Relaxed structures: CdZnGeSe4

A uniaxial stress strained CdZnGeSe4 along [100]. Positive strain is tensile. Indices refer to the conventional cell of the ordered crystal (I-4). The atoms and the rest of the lattice relaxed, so that the only stress is the imposed one.

CdZnGeSe4 (I-4), -2.4% uniaxial strain along [100], relaxed in r2SCAN:
{"group": "C2", "cell": {"a": 7.776, "b": 11.817, "c": 5.4, "beta": 133.78}, "sites": [["Cd", "2a", 0, 0.9993, 0], ["Ge", "2b", 0, 0.2508, 0.5], ["Se", "4c", 0.2154, 0.3723, 0.4432], ["Se", "4c", 0.2331, 0.6281, 0.022], ["Zn", "2b", 0, 0.749, 0.5]]}

CdZnGeSe4 (I-4), -2.4% uniaxial strain along [100], relaxed in PBEsol:
{"group": "C2", "cell": {"a": 7.716, "b": 11.555, "c": 5.359, "beta": 133.78}, "sites": [["Cd", "2a", 0, 0.9991, 0], ["Ge", "2b", 0, 0.2508, 0.5], ["Se", "4c", 0.2116, 0.3759, 0.4323], ["Se", "4c", 0.2265, 0.6246, 0.0195], ["Zn", "2b", 0, 0.749, 0.5]]}

CdZnGeSe4 (I-4), -1.2% uniaxial strain along [100], relaxed in r2SCAN:
{"group": "C2", "cell": {"a": 7.801, "b": 11.78, "c": 5.467, "beta": 134.39}, "sites": [["Cd", "2a", 0, 0.9996, 0], ["Ge", "2b", 0, 0.2504, 0.5], ["Se", "4c", 0.2143, 0.3724, 0.4437], ["Se", "4c", 0.232, 0.6279, 0.0198], ["Zn", "2b", 0, 0.7495, 0.5]]}

CdZnGeSe4 (I-4), -1.2% uniaxial strain along [100], relaxed in PBEsol:
{"group": "C2", "cell": {"a": 7.741, "b": 11.515, "c": 5.425, "beta": 134.39}, "sites": [["Cd", "2a", 0, 0.9996, 0], ["Ge", "2b", 0, 0.2504, 0.5], ["Se", "4c", 0.2104, 0.3759, 0.4327], ["Se", "4c", 0.2252, 0.6243, 0.0171], ["Zn", "2b", 0, 0.7495, 0.5]]}

CdZnGeSe4 (I-4), +1.2% uniaxial strain along [100], relaxed in r2SCAN:
{"group": "C2", "cell": {"a": 7.836, "b": 11.723, "c": 5.492, "beta": 134.39}, "sites": [["Cd", "2a", 0, 0.0004, 0], ["Ge", "2b", 0, 0.7496, 0.5], ["Se", "4c", 0.2143, 0.6275, 0.4441], ["Se", "4c", 0.2324, 0.3723, 0.0202], ["Zn", "2b", 0, 0.2505, 0.5]]}

CdZnGeSe4 (I-4), +1.2% uniaxial strain along [100], relaxed in PBEsol:
{"group": "C2", "cell": {"a": 7.777, "b": 11.454, "c": 5.45, "beta": 134.39}, "sites": [["Cd", "2a", 0, 0.0005, 0], ["Ge", "2b", 0, 0.7496, 0.5], ["Se", "4c", 0.2104, 0.6239, 0.4332], ["Se", "4c", 0.2256, 0.3759, 0.0174], ["Zn", "2b", 0, 0.2505, 0.5]]}

CdZnGeSe4 (I-4), +2.4% uniaxial strain along [100], relaxed in r2SCAN:
{"group": "C2", "cell": {"a": 7.848, "b": 11.702, "c": 5.449, "beta": 133.78}, "sites": [["Cd", "2a", 0, 0.0008, 0], ["Ge", "2b", 0, 0.7492, 0.5], ["Se", "4c", 0.2154, 0.6274, 0.444], ["Se", "4c", 0.234, 0.3721, 0.0227], ["Zn", "2b", 0, 0.251, 0.5]]}

CdZnGeSe4 (I-4), +2.4% uniaxial strain along [100], relaxed in PBEsol:
{"group": "C2", "cell": {"a": 7.788, "b": 11.432, "c": 5.408, "beta": 133.78}, "sites": [["Cd", "2a", 0, 0.0009, 0], ["Ge", "2b", 0, 0.7492, 0.5], ["Se", "4c", 0.2115, 0.6237, 0.4331], ["Se", "4c", 0.2273, 0.3757, 0.0201], ["Zn", "2b", 0, 0.2509, 0.5]]}

CdZnGeSe4 (I-4), +2.4% uniaxial strain along [100], other dimensions held, relaxed in r2SCAN:
{"group": "C2", "cell": {"a": 7.919, "b": 11.749, "c": 5.533, "beta": 134.32}, "sites": [["Cd", "2a", 0, 0.0003, 0], ["Ge", "2b", 0, 0.7495, 0.5], ["Se", "4c", 0.2158, 0.6283, 0.4478], ["Se", "4c", 0.2351, 0.3716, 0.0214], ["Zn", "2b", 0, 0.2505, 0.5]]}

CdZnGeSe4 (I-4), +2.4% uniaxial strain along [100], other dimensions held, relaxed in PBEsol:
{"group": "C2", "cell": {"a": 7.859, "b": 11.481, "c": 5.491, "beta": 134.32}, "sites": [["Cd", "2a", 0, 0.0004, 0], ["Ge", "2b", 0, 0.7495, 0.5], ["Se", "4c", 0.2121, 0.6247, 0.4371], ["Se", "4c", 0.2284, 0.3751, 0.0186], ["Zn", "2b", 0, 0.2505, 0.5]]}
